Relaxed structures: amorphous SiO2/HfO2 with an oxide layer of 75% Th and 25% Zr

Each slab has the added oxide between SiO2 below and HfO2 above. Learned potentials melted, quenched and relaxed it. DFT then relaxed only its middle, for up to 12 steps.

A slab (Hf24O112Si24Th6Zr2), relaxed in r2SCAN:
168
Lattice="10.5 0 0 0 10.5 0 0 0 29" pbc="T T F"
O 0.84 8.941 5.032
O 9.098 7.178 5.274
O 3.725 9.862 5.295
O 5.346 7.885 5.351
O 8.989 4.465 5.536
O 6.382 10.398 5.486
O 1.665 0.791 5.598
O 8.192 1.866 5.691
O 4.191 5.452 5.727
Si 2.143 9.735 5.736
O 2.261 3.598 5.763
O 6.791 5.821 5.752
Si 9.937 8.491 5.811
Si 5.168 9.394 5.919
O 8.937 9.77 5.9
Si 8.383 5.905 6.021
Si 5.375 6.476 6.149
Si 7.77 0.373 6.199
Si 1.586 2.216 6.361
Si 9.028 3.075 6.388
O 0.037 2.566 6.567
Si 2.922 4.879 6.555
O 1.899 6.135 6.794
O 2.336 8.826 7.097
O 10.449 7.977 7.265
O 5.347 9.317 7.547
O 8.534 5.994 7.646
Si 1.474 7.513 7.574
O 2.355 1.893 7.747
O 5.153 6.781 7.746
O 7.542 0.557 7.795
O 8.458 3.424 7.886
O 3.437 4.273 7.986
Si 5.214 8.133 8.662
Si 2.932 2.97 8.801
Si 8.52 4.809 8.756
O 1.677 7.469 9.145
Si 7.784 0.755 9.361
O 3.928 8.482 9.546
O 9.907 4.926 9.551
O 1.792 10.198 9.645
O 7.218 4.928 9.708
O 6.468 8.201 9.704
O 1.683 2.639 9.846
O 4.167 2.583 9.837
Si 2.392 8.692 9.966
O 8.811 10.204 10.01
O 7.256 1.845 10.31
Si 1.606 1.119 10.487
Si 10.068 5.561 11.032
O 10.305 7.163 10.992
O 0.146 1.144 11.139
Si 7.057 5.16 11.319
Si 6.31 8.117 11.354
Si 9.513 0.045 11.484
O 2.839 1.01 11.547
Si 3.993 2.209 11.454
O 2.105 8.346 11.517
O 6.114 6.482 11.636
O 8.6 5.398 11.794
O 5.148 9.028 11.897
O 0.583 4.822 11.967
Si 0.643 7.953 12.139
O 5.216 1.474 12.213
O 6.396 3.994 12.179
O 7.647 8.509 12.223
O 3.395 3.434 12.302
O 10.311 9.37 12.257
O 8.551 0.72 12.548
Zr 7.108 2.097 12.784
O 0.656 7.179 13.537
Th 4.195 10.018 13.734
O 8.377 3.257 13.869
Si 2.83 3.392 13.873
Si 7.671 8.313 13.874
O 1.223 3.246 14.037
Th 10.123 4.794 14.042
O 3.876 7.693 13.986
O 2.011 9.624 14.099
O 7.679 6.747 14.196
Th 5.34 6.052 14.324
O 3.427 4.816 14.435
O 3.395 1.969 14.503
O 6.334 8.969 14.636
O 8.723 9.31 14.607
Th 0.193 0.006 14.796
O 6.736 1.371 14.752
Th 2.142 7.334 15.454
O 6.268 4.481 15.584
Hf 7.654 3.029 15.834
O 0.84 5.526 15.772
O 4.16 10.305 15.975
Hf 7.378 10.23 16.07
O 9.265 4.159 16.221
O 0.494 8.714 16.172
O 8.908 1.258 16.346
O 1.196 1.143 16.381
O 4.414 6.895 16.418
Hf 3.212 1.48 16.549
O 3.936 3.227 16.93
O 8.602 9.292 17.314
Zr 0.1 4.919 17.649
O 6.858 2.941 17.722
O 6.207 9.898 17.732
O 1.274 3.22 17.821
O 1.338 6.8 17.847
Th 5.227 4.71 17.857
O 6.613 6.795 17.87
Hf 10.346 1.639 18.017
Hf 5.043 8.129 17.984
Hf 10.201 8.33 18.136
O 9.334 6.361 18.405
O 0.5 10.19 18.398
O 3.111 1.207 18.646
O 3.288 8.821 18.738
O 9.458 3.425 18.769
O 4.233 6.53 19.036
O 8.767 1.048 19.184
Hf 7.45 10.044 19.444
Hf 7.689 2.844 19.54
Hf 2.401 3.082 19.517
Hf 7.683 6.746 19.515
O 4.051 4 19.589
Hf 2.37 6.737 19.562
Hf 2.103 10.2 19.554
O 8.805 8.501 19.729
O 6.85 4.813 19.837
O 1.314 4.946 19.861
O 6.203 8.341 19.946
O 1.079 8.305 20.031
O 6.403 1.281 20.065
O 1.016 1.506 20.052
O 2.276 3.098 21.665
O 7.524 3.109 21.657
O 2.278 6.604 21.664
O 7.527 6.595 21.657
O 2.274 10.1 21.665
O 7.522 10.097 21.656
O 5.001 6.601 21.849
O 4.998 3.102 21.852
O 10.25 3.103 21.851
O 10.253 6.603 21.856
O 4.997 10.102 21.852
O 10.248 10.102 21.851
Hf 0.867 1.352 22.147
Hf 6.114 1.352 22.14
Hf 0.87 4.852 22.147
Hf 6.121 4.852 22.142
Hf 0.869 8.353 22.149
Hf 6.116 8.352 22.139
Hf 3.535 3.1 23.247
Hf 8.782 3.101 23.241
Hf 3.538 6.6 23.245
Hf 8.782 6.599 23.243
Hf 3.532 10.1 23.248
Hf 8.78 10.1 23.24
O 2.241 1.35 23.619
O 7.491 1.353 23.605
O 2.246 4.853 23.617
O 7.494 4.854 23.618
O 7.492 8.349 23.609
O 2.244 8.353 23.62
O 4.684 1.352 23.672
O 9.931 1.351 23.669
O 9.935 4.85 23.671
O 4.688 4.851 23.67
O 4.686 8.35 23.668
O 9.932 8.353 23.672

A slab (Hf24O112Si24Th6Zr2), relaxed in r2SCAN:
168
Lattice="10.5 0 0 0 10.5 0 0 0 30" pbc="T T F"
O 9.739 0.756 5.457
O 1.187 9.284 5.587
O 9.006 8.667 5.785
O 8.738 3.546 5.884
O 8.251 6.157 5.869
Si 10.173 9.781 6.044
O 2.245 6.961 6.244
O 3.973 8.956 6.186
O 6.047 0.08 6.302
Si 9.345 2.083 6.368
O 5.645 2.652 6.394
O 3.972 4.904 6.393
O 6.487 8.022 6.455
Si 2.411 8.58 6.459
Si 8.047 7.609 6.582
Si 8.325 4.835 6.806
O 3.032 2.526 6.912
Si 5.438 9.182 6.862
O 0.265 2.458 7.034
Si 4.377 3.445 7.026
Si 6.451 1.424 7.106
O 8.058 1.578 7.228
Si 2.793 5.747 7.173
O 1.712 4.614 7.644
Si 1.647 2.975 7.667
O 6.914 4.845 7.653
O 10.213 9.863 7.665
O 9.506 5.06 7.919
O 2.159 9.079 7.995
O 8.411 7.379 8.191
O 3.34 6.514 8.485
O 5.422 9.258 8.505
O 5.941 1.275 8.639
O 4.755 3.789 8.586
O 0.404 7.352 8.588
Si 0.667 8.96 8.608
Si 9.608 6.411 8.817
Si 6.05 4.673 9.034
O 1.731 2.239 9.096
Si 5.595 10.483 9.544
O 5.605 6.12 9.617
Si 4.063 6.544 9.899
O 0.881 9.982 9.919
Si 1.057 1.187 10.204
O 4.251 0.326 10.324
O 6.807 3.964 10.274
O 9.434 6.113 10.376
O 10.037 1.696 10.569
O 3.837 7.972 10.585
O 6.757 10.059 10.638
O 3.343 5.389 10.79
O 1.892 1.067 11.569
Th 3.1 9.68 11.699
Si 6.943 3.801 11.876
Si 9.452 2.225 11.97
O 7.814 2.395 11.975
Si 6.587 9.41 12.112
O 1.223 6.148 12.236
O 6.413 7.843 12.233
Si 2.742 5.614 12.273
Zr 9.736 5.931 12.331
O 9.97 3.739 12.384
O 5.5 3.498 12.644
O 7.583 5.095 12.635
O 5.275 10.141 12.815
O 2.815 4.105 12.945
O 3.751 6.594 13.073
O 9.376 7.755 13.109
O 7.776 9.904 13.204
O 9.936 1.469 13.347
Si 4.151 3.531 13.621
Th 5.818 6.598 13.991
O 2.625 9.59 14.033
Si 8.582 8.72 14.124
O 4.02 2.019 14.174
O 10.118 5.314 14.441
Th 6.006 1.044 14.469
Hf 9.758 3.348 14.458
O 7.819 2.766 14.692
O 4.542 4.569 14.844
O 7.401 7.945 14.902
Th 0.957 0.447 15.119
O 9.615 9.459 15.186
O 4.557 7.986 15.311
Si 3.115 8.658 15.32
O 0.743 2.535 15.41
O 1.878 7.64 15.542
O 5.915 10.31 16.228
Th 0.535 6.158 16.281
O 5.675 2.697 16.496
O 2.936 9.815 16.495
O 6.481 5.604 16.565
O 8.492 0.995 16.706
Hf 7.635 2.737 16.691
O 9.21 4.078 16.761
O 8.995 7.112 16.843
Zr 4.495 4.342 16.895
O 2.317 4.795 16.857
Si 7.563 6.532 17.338
O 0.651 0.115 17.393
Th 9.148 9.67 17.733
Hf 5.5 9.501 17.954
O 6.907 7.881 18.085
O 0.726 8.236 18.328
O 3.636 2.984 18.351
O 3.909 8.207 18.422
O 4.083 5.47 18.539
Hf 2.313 9.593 18.473
O 0.552 3.039 18.63
O 7.667 2.957 18.688
O 4.223 0.244 18.813
Hf 9.345 4.158 18.787
O 0.31 5.603 18.763
O 8.013 5.76 18.769
Hf 2.214 4.42 18.892
O 7.01 10.495 18.933
O 9.415 0.547 19.721
O 2.038 0.566 19.876
Hf 3.872 1.82 19.951
Hf 4.092 6.896 20.02
Hf 7.54 1.558 20.075
Hf 0.472 1.717 20.114
Hf 0.646 7.209 20.057
Hf 7.208 7.13 20.165
O 2.278 5.886 20.301
O 5.787 5.865 20.427
O 9.223 7.96 20.44
O 5.723 2.398 20.49
O 2.231 8.428 20.49
O 5.705 8.427 20.508
O 2.255 3.074 20.58
O 9.261 3.091 20.595
O 0.467 1.856 22.2
O 3.991 1.857 22.203
O 7.479 1.854 22.206
O 0.481 7.107 22.198
O 4.001 7.108 22.196
O 7.491 7.105 22.201
O 0.484 4.382 22.398
O 3.989 4.383 22.399
O 7.485 4.385 22.404
O 0.482 9.634 22.391
O 3.987 9.636 22.389
O 7.485 9.636 22.398
Hf 2.234 3.276 22.683
Hf 5.737 3.27 22.692
Hf 9.231 3.27 22.689
Hf 2.236 8.525 22.676
Hf 5.737 8.521 22.68
Hf 9.233 8.52 22.682
Hf 0.478 0.608 23.783
Hf 3.983 0.606 23.784
Hf 7.481 0.607 23.791
Hf 0.487 5.859 23.784
Hf 3.992 5.861 23.784
Hf 7.49 5.861 23.791
O 2.242 7.159 24.147
O 2.226 1.906 24.15
O 5.731 1.904 24.169
O 9.225 1.904 24.167
O 2.238 4.719 24.207
O 5.737 4.715 24.215
O 9.24 4.714 24.213
O 5.742 7.157 24.159
O 9.238 7.157 24.161
O 2.232 9.966 24.201
O 5.729 9.961 24.207
O 9.234 9.961 24.209

A slab (Hf24O112Si24Th6Zr2), relaxed in r2SCAN:
168
Lattice="10.5 0 0 0 10.5 0 0 0 30" pbc="T T F"
O 8.508 2.124 5.516
O 8 7.351 5.527
O 0.157 7.94 5.484
O 2.84 7.321 5.566
O 0.565 1.267 5.67
O 5.411 6.386 5.731
O 2.162 9.77 5.68
O 5.884 2.443 5.755
O 3.276 1.653 5.887
O 7.429 4.682 5.884
O 9.048 9.944 5.882
Si 9.534 1 6.149
Si 1.643 8.293 6.063
Si 9.2 8.319 6.133
Si 7.337 3.072 6.189
Si 6.974 6.236 6.202
Si 1.981 0.748 6.296
Si 3.934 6.487 6.425
Si 4.66 1.943 6.705
O 3.195 5.057 6.65
O 4.979 0.571 7.521
O 9.196 7.953 7.736
O 1.437 8.235 7.66
O 9.583 1.3 7.752
O 7.467 2.858 7.798
O 4.41 3.12 7.795
O 7.012 6.582 7.804
O 1.915 0.639 7.941
Si 3.121 4.091 7.938
O 4.149 7.168 7.867
O 1.792 3.168 8.07
O 7.395 0.229 8.367
Si 8.22 1.629 8.556
Si 5.835 0.018 8.774
Si 8.152 7.243 8.764
Si 1.863 1.843 9.033
O 5.356 9.021 9.11
O 3.303 4.821 9.334
Si 4.175 7.918 9.28
Si 1.242 8.371 9.264
O 8.656 5.774 9.44
O 8.829 2.815 9.681
O 2.814 8.796 9.701
O 1.008 6.881 9.761
O 0.054 9.353 9.853
O 8.039 8.322 9.955
O 5.724 0.761 10.232
Si 9.117 4.367 10.206
O 0.232 4.514 10.392
O 4.467 6.83 10.411
O 2.23 1.555 10.479
O 8.371 0.414 10.578
Si 9.099 9.383 10.685
Si 3.749 5.401 10.797
Si 0.848 5.891 11.058
Si 6.97 0.909 11.373
O 4.722 4.474 11.625
O 2.358 5.623 11.602
O 6.846 2.503 11.684
O 8.504 4.451 11.729
Th 3.631 10.393 11.903
O 10.411 6.548 12.143
O 9.139 9.088 12.235
O 4.562 8.63 12.638
O 6.707 0.118 12.694
Si 8.008 3.217 12.683
O 1.816 9.576 12.752
O 3.96 1.769 12.863
O 8.975 2.053 13.163
Hf 5.075 3.309 13.23
Th 8.761 6.974 13.644
O 7.036 3.827 13.804
Th 8.605 0.014 14.243
O 4.337 4.62 14.545
O 6.635 6.259 14.489
O 7.407 8.725 14.508
Th 5.191 7.985 14.629
Zr 1.537 9.036 14.575
O 9.72 5.293 14.662
O 10.124 8.615 14.671
O 2.772 7.505 14.962
O 5.557 2.249 15.083
O 1.527 0.48 15.214
O 4.733 10.122 15.203
Si 4.978 1.014 15.924
O 1.589 3.199 16.017
Th 2.779 5.25 16.039
Th 6.302 4.678 16.114
Si 1.864 1.616 16.309
O 8.499 0.72 16.362
Hf 9.678 5.03 16.556
O 3.512 1.403 16.683
O 4.697 6.588 16.679
O 8.298 3.536 16.803
O 8.201 6.328 16.779
O 0.854 6.243 16.853
O 5.882 0.989 17.318
O 4.41 3.876 17.304
O 1.103 1.121 17.653
Hf 8.035 1.776 17.874
Hf 4.541 2.203 18.472
O 2.787 5.698 18.477
O 6.322 5.682 18.505
O 9.749 5.541 18.64
O 9.765 8.203 18.644
O 2.775 8.261 18.601
O 6.284 8.262 18.602
O 6.446 2.942 18.686
Hf 4.569 6.909 18.721
O 9.929 2.552 18.794
Zr 1.021 6.875 18.833
Hf 8.019 6.901 18.777
O 2.489 2.711 18.911
Si 0.982 1.904 19.133
O 8.035 0.223 19.427
O 4.46 0.276 19.621
O 0.983 0.409 19.966
Hf 6.255 9.635 20.009
Hf 2.799 4.4 20.121
Hf 6.338 4.376 20.13
Hf 2.811 9.571 20.081
Hf 9.716 9.568 20.076
Hf 9.689 4.206 20.171
O 1.058 5.511 20.341
O 4.528 5.583 20.286
O 8.015 5.62 20.363
O 4.537 3.06 20.476
O 1.016 8.373 20.548
O 4.523 8.363 20.545
O 0.932 2.955 20.609
O 8.032 3.099 20.647
O 8.004 8.398 20.564
O 2.767 4.216 22.22
O 6.264 4.223 22.218
O 9.766 4.217 22.215
O 2.768 9.465 22.219
O 6.265 9.472 22.216
O 9.762 9.468 22.217
O 2.765 1.688 22.412
O 6.264 1.695 22.41
O 9.766 1.691 22.412
O 2.765 6.938 22.413
O 6.265 6.945 22.417
O 9.765 6.94 22.407
Hf 1.016 2.804 22.702
Hf 4.514 2.808 22.701
Hf 8.016 2.809 22.699
Hf 1.016 8.054 22.699
Hf 4.514 8.057 22.703
Hf 8.016 8.059 22.7
Hf 2.764 0.218 23.804
Hf 6.264 0.222 23.8
Hf 9.764 0.219 23.802
Hf 2.764 5.468 23.805
Hf 6.264 5.471 23.805
Hf 9.764 5.471 23.799
O 1.015 1.366 24.231
O 4.514 1.368 24.228
O 8.014 1.369 24.225
O 1.015 4.175 24.173
O 4.516 4.176 24.176
O 8.015 4.177 24.173
O 1.012 6.617 24.228
O 4.513 6.617 24.232
O 8.018 6.619 24.227
O 1.013 9.424 24.17
O 4.516 9.426 24.177
O 8.015 9.427 24.175

A slab (Hf24O112Si24Th6Zr2), relaxed in r2SCAN:
168
Lattice="10.5 0 0 0 10.5 0 0 0 30" pbc="T T F"
O 2.934 7.616 5.191
O 2.021 5.082 5.344
O 2.283 10.496 5.559
O 10.009 3.853 5.71
O 4.697 5.555 5.749
Si 3.159 6.142 5.875
O 1.854 2.555 5.964
O 7.084 4.106 5.965
Si 1.091 3.98 6.143
Si 2.674 8.983 6.073
O 6.705 0.15 6.323
Si 2.622 1.268 6.543
O 4.266 1.364 6.53
O 9.384 10.019 6.519
Si 8.585 3.684 6.556
Si 6.032 5.204 6.639
O 4.204 9.258 6.65
Si 5.177 0.056 6.93
O 8.49 2.088 6.9
O 6.965 6.523 6.892
O 1.292 8.655 6.904
Si 8.154 0.487 7.051
O 9.471 7.399 7.123
Si 10.236 8.835 7.315
O 2.877 6.383 7.462
O 1.141 4.42 7.709
O 8.774 4.814 7.736
Si 8.352 6.4 7.755
O 2.164 1.002 8.102
O 5.543 4.683 8.113
Si 2.068 5.465 8.525
O 5.476 10.496 8.493
O 8.065 0.122 8.629
O 4.254 2.413 8.928
O 10.206 9.215 8.896
Si 4.662 3.946 9.223
O 3.249 4.705 9.327
O 8.119 6.795 9.284
Si 2.961 1.551 9.393
Si 9.069 10.052 9.725
O 1.408 6.213 9.83
Si 5.021 10.191 10.06
O 3.478 0.248 10.191
O 1.978 2.478 10.247
O 9.743 0.724 10.601
O 5.471 4.025 10.58
O 4.939 8.618 10.562
O 8.097 9.098 10.633
Si 8.258 7.471 10.722
O 5.796 0.447 11.28
Si 2.028 6.077 11.365
O 9.732 7.385 11.364
O 3.584 6.628 11.478
Si 2.032 2.876 11.82
O 7.269 6.792 11.763
O 1.866 4.529 11.921
Si 4.328 8.055 11.995
Si 10.242 0.762 12.15
O 0.821 1.946 12.397
O 1.4 7.174 12.399
O 0.229 9.705 12.404
O 3.435 2.397 12.476
Th 5.741 4.94 12.496
Si 0.071 8.082 12.559
O 3.813 9.354 12.85
O 6.815 2.901 13.024
O 8.987 1.157 13.084
O 5.282 7.344 13.118
Th 4.886 0.898 13.216
Si 7.959 2.129 13.899
O 9.837 7.774 13.994
Th 7.336 7.857 14.017
O 7.239 5.603 14.107
O 4.336 4.511 14.17
O 6.989 0.994 14.595
O 8.814 3.152 14.872
O 2.657 7.203 14.929
O 5.822 9.38 15.042
O 1.401 1.996 15.141
O 1.111 9.632 15.183
O 3.417 0.298 15.504
Zr 3.544 5.445 15.63
Hf 3.892 8.697 15.648
Si 1.777 0.516 15.666
Hf 7.688 4.738 15.82
O 4.951 6.912 16.088
O 7.742 7.259 16.059
Th 0.684 7.495 16.051
O 1.579 5.075 16.151
O 6.556 3.046 16.255
Th 0.245 3.297 16.567
O 9.423 5.088 16.67
Th 6.636 0.4 16.794
O 8.97 0.875 16.844
O 1.073 0.739 17.233
O 2.513 8.467 17.17
O 4.121 4.559 17.431
Hf 6.362 7.422 17.546
O 10.08 8.916 17.476
O 4.927 9.075 17.498
Si 10.116 0.046 17.618
O 6.752 5.362 17.551
O 7.486 9.167 18.016
Hf 5.933 3.534 18.067
O 5.106 1.592 18.159
O 7.686 3.309 18.866
O 10.308 3.736 18.93
O 2.188 6.729 18.993
Hf 3.45 8.556 19.028
O 2.394 3.249 19.066
O 9.854 0.117 19.23
Hf 3.482 5.148 19.241
O 9.924 6.718 19.203
O 4.827 6.834 19.158
Zr 3.506 1.553 19.443
Hf 8.703 4.942 19.441
O 7.452 6.958 19.399
Hf 8.913 8.508 19.402
O 2.48 10.324 19.438
O 4.986 3.889 19.971
O 5.203 9.3 20.206
Hf 0.846 3.41 20.642
Hf 0.988 6.812 20.65
O 0.14 8.639 20.66
Hf 6.021 7.469 20.804
Hf 0.592 0.115 20.9
O 2.321 5.045 20.94
O 2.019 1.714 21.032
O 2.922 8.106 21.045
O 4.567 1.403 21.125
O 7.678 9.075 21.05
O 7.627 4.605 21.165
O 10.14 5.09 21.157
O 10.017 1.81 21.303
Hf 5.895 3.757 21.841
O 5.006 5.779 21.892
Hf 5.892 10.438 21.861
O 6.868 1.963 22.102
O 7.396 6.908 22.336
O 1.853 10.204 22.55
O 5.38 8.396 22.551
O 1.488 3.56 22.675
O 1.707 6.82 22.689
O 9.864 10.179 22.673
Hf 3.064 1.568 22.812
Hf 8.703 5.248 22.929
O 9.749 7.038 22.927
Hf 8.67 1.425 22.964
O 4.112 3.386 22.964
Hf 3.007 5.181 22.989
Hf 3.295 8.604 22.998
O 4.291 0.028 23.236
O 9.359 3.344 23.168
Hf 8.366 8.547 23.334
O 7.363 10.341 23.332
O 6.794 4.76 23.709
Hf 5.921 6.624 23.788
O 3.925 6.771 24.05
Hf 0.671 10.277 24.262
Hf 0.495 3.393 24.369
Hf 0.61 6.93 24.388
O 1.883 1.609 24.474
O 1.964 8.656 24.628
O 9.879 1.427 24.656
O 1.876 5.035 24.698
O 9.9 5.218 24.709
O 7.196 7.751 24.739
O 9.937 8.688 24.813

A slab (Hf24O112Si24Th6Zr2), relaxed in r2SCAN:
168
Lattice="10.5 0 0 0 10.5 0 0 0 30" pbc="T T F"
O 0.076 7.246 5.316
O 2.615 6.814 5.492
O 7.717 6.801 5.845
O 3.907 4.44 5.896
O 5.443 2.107 5.982
O 6.523 4.466 6.033
O 1.752 9.341 5.957
O 3.986 0.092 6.142
O 5.176 6.732 6.134
Si 1.427 7.761 6.067
Si 9.23 7.217 6.245
Si 3.738 6.014 6.324
O 6.92 10.473 6.328
O 9.103 8.836 6.431
Si 5.208 3.607 6.459
Si 6.545 5.991 6.601
Si 5.449 0.635 6.662
Si 2.524 10.424 6.889
O 1.488 1.186 7.115
Si 8.323 10.082 7.098
O 9.348 0.839 7.3
O 10.342 3.313 7.329
O 9.539 5.99 7.289
O 1.266 7.563 7.684
Si 0.108 1.765 7.81
O 3.376 6.123 7.909
O 5.057 3.62 8.076
Si 10.142 4.735 8.11
O 5.37 0.556 8.281
O 6.45 5.825 8.252
O 2.964 9.984 8.408
O 7.96 9.428 8.525
O 1.083 5.178 8.72
Si 2.001 6.512 8.68
Si 5.653 4.68 9.139
Si 4.172 0.146 9.287
O 9.154 4.489 9.341
O 0.157 1.742 9.401
O 8.235 6.971 9.732
O 4.719 9.211 9.838
Si 8.166 8.584 9.925
O 4.326 4.947 10.051
O 2.427 6.833 10.209
O 6.819 4.559 10.281
Si 8.219 5.418 10.296
O 4.017 1.185 10.495
O 9.607 9.027 10.594
Si 0.102 1.808 11.004
Si 3.692 6.077 10.996
O 6.973 8.831 11.019
Si 5.35 8.659 11.183
O 4.899 7.101 11.308
O 0.83 0.432 11.507
O 9.085 1.621 11.597
O 0.76 3.146 11.571
O 8.949 5.471 11.729
Si 0.026 9.565 11.826
O 2.97 5.495 12.34
O 1.115 8.565 12.431
O 4.643 9.445 12.417
Th 0.496 5.138 12.457
Th 4.833 1.466 12.614
O 5.313 3.56 12.788
O 6.965 0.785 12.876
Si 8.537 0.952 12.985
O 9.357 9.903 13.031
O 3.138 2.855 13.896
O 7.06 7.377 13.937
Th 2.88 8.662 13.909
O 4.462 6.824 13.984
O 10.438 6.768 13.974
Zr 4.258 4.635 14.067
O 3.133 0.37 14.266
O 9.021 1.857 14.254
O 0.094 4.089 14.383
Hf 8.908 8.045 14.37
Si 5.698 7.509 14.745
O 0.965 1.628 14.966
Si 2.568 1.753 14.958
Si 10.213 2.657 15.037
O 5.253 9.08 14.959
O 7.848 9.636 15.334
O 5.891 1.091 15.518
O 5.765 4.334 15.503
O 2.975 5.104 15.712
Si 6.323 10.068 15.732
O 2.45 7.672 15.837
O 8.539 6.476 15.943
O 10.159 8.527 15.854
Th 0.529 6.412 16.292
O 5.634 6.933 16.279
O 3.196 2.079 16.391
O 9.887 2.987 16.588
Hf 7.017 5.507 16.741
Th 5.193 2.517 17.148
Zr 3.666 6.213 17.255
O 6.345 9.589 17.285
Th 8.852 9.225 17.631
O 7.476 3.779 17.721
O 5.012 4.794 18.07
O 1.892 6.124 18.156
O 9.992 7.205 18.277
O 4.655 0.743 18.483
Hf 9.339 2.937 18.49
O 0.135 10.005 18.452
O 8.196 1.213 18.577
O 7.207 6.232 18.716
O 4.173 7.716 18.655
Hf 5.398 9.374 19.106
O 0.238 1.842 19.532
O 0.162 4.367 19.527
O 7.525 8.983 19.521
Hf 6.477 4.42 19.59
O 5.683 2.622 19.813
O 2.948 3 19.889
Hf 0.464 6.475 19.903
O 3.609 9.745 20.147
O 8.162 3.339 20.218
Hf 3.999 1.319 20.332
O 1.342 8.367 20.335
Hf 0.534 10.282 20.293
Hf 7.523 1.429 20.461
Hf 7.332 7.244 20.528
Hf 3.414 7.765 20.599
Hf 1.214 3.067 20.677
O 5.486 8.123 20.752
O 9.187 6.327 20.93
O 9.206 0.334 21.049
O 5.825 0.41 20.969
O 5.996 5.643 21.028
O 2.254 5.978 20.96
O 2.05 0.915 21.072
O 0.487 7.164 22.641
O 3.97 7.165 22.642
O 7.481 7.158 22.639
O 0.484 1.917 22.66
O 3.975 1.916 22.66
O 7.481 1.912 22.658
O 7.482 4.63 22.844
O 0.485 9.889 22.843
O 3.981 9.889 22.843
O 7.482 9.885 22.837
O 0.482 4.635 22.853
O 3.982 4.635 22.853
Hf 2.232 0.508 23.14
Hf 5.733 0.502 23.135
Hf 9.234 0.502 23.136
Hf 5.733 5.746 23.127
Hf 9.232 5.745 23.127
Hf 2.232 5.752 23.132
Hf 0.482 3.165 24.247
Hf 3.982 3.165 24.247
Hf 7.482 3.163 24.243
Hf 0.484 8.412 24.228
Hf 3.981 8.414 24.228
Hf 7.483 8.411 24.223
O 2.231 1.869 24.623
O 5.733 1.867 24.613
O 9.232 1.865 24.615
O 2.231 7.119 24.606
O 5.731 7.118 24.593
O 9.234 7.115 24.595
O 2.232 4.314 24.666
O 5.735 4.311 24.666
O 9.229 4.31 24.665
O 2.233 9.562 24.66
O 5.734 9.558 24.655
O 9.231 9.555 24.653
